Relaxed structures: ZrNI on ZrNBr

In the stack, the two sheets are strained by up to about 3% to share a cell.

The stack (Br14I14N28Zr28), relaxed in r2SCAN+rVV10:
84
Lattice="9.7518 0 0 4.8759 8.4453 0 0 0 31.1609" pbc="T T F"
Br 2.09 0.402 7.029
Br 8.358 1.609 7.029
Br 4.876 2.815 7.028
Br 11.145 4.021 7.029
Br 7.661 5.228 7.029
Br 4.179 6.434 7.029
Br 10.448 7.641 7.029
Zr 0 0 8.993
Zr 6.269 1.207 8.993
Zr 2.787 2.413 8.994
Zr 9.055 3.621 8.994
Zr 5.572 4.825 8.994
Zr 11.84 6.032 8.994
Zr 8.36 7.238 8.994
N 4.18 0.804 9.421
N 10.448 2.011 9.421
N 6.965 3.218 9.421
N 3.482 4.423 9.421
N 9.751 5.63 9.422
N 6.269 6.837 9.421
N 12.538 8.043 9.421
N 9.751 0 11.136
N 6.268 1.207 11.137
N 2.787 2.414 11.137
N 9.055 3.619 11.138
N 5.573 4.825 11.136
N 11.841 6.032 11.138
N 8.359 7.239 11.138
Zr 4.18 0.805 11.564
Zr 10.448 2.01 11.563
Zr 6.965 3.217 11.564
Zr 3.483 4.423 11.564
Zr 9.752 5.63 11.569
Zr 6.269 6.837 11.562
Zr 12.538 8.043 11.563
Br 2.086 0.41 13.517
Br 8.352 1.604 13.527
Br 4.878 2.816 13.536
Br 11.143 4.022 13.536
Br 7.668 5.232 13.529
Br 4.184 6.427 13.517
Br 10.447 7.64 13.535
I 5.883 0.976 17.17
I 9.372 2.184 17.18
I 3.097 3.387 17.171
I 6.573 4.59 17.178
I 10.06 5.799 17.17
I 13.541 7.014 17.19
I 7.279 8.206 17.19
Zr 7.972 0.572 19.395
Zr 1.703 1.779 19.395
Zr 5.186 2.985 19.393
Zr 8.669 4.192 19.395
Zr 12.151 5.398 19.395
Zr 5.883 6.604 19.397
Zr 9.367 7.811 19.394
N 0.309 0.171 19.81
N 3.794 1.377 19.808
N 7.276 2.583 19.808
N 10.759 3.79 19.809
N 4.49 4.995 19.809
N 7.973 6.202 19.809
N 11.454 7.408 19.809
N 7.971 0.572 21.558
N 1.703 1.778 21.557
N 5.186 2.985 21.557
N 8.669 4.192 21.557
N 12.152 5.398 21.557
N 5.883 6.605 21.558
N 9.366 7.811 21.557
Zr 0.31 0.171 21.972
Zr 3.793 1.377 21.972
Zr 7.275 2.583 21.971
Zr 10.759 3.789 21.972
Zr 4.49 4.996 21.971
Zr 7.973 6.202 21.972
Zr 11.455 7.409 21.971
I 5.882 0.974 24.188
I 9.365 2.181 24.187
I 3.096 3.387 24.188
I 6.579 4.593 24.188
I 10.062 5.8 24.187
I 13.544 7.007 24.188
I 7.275 8.213 24.188
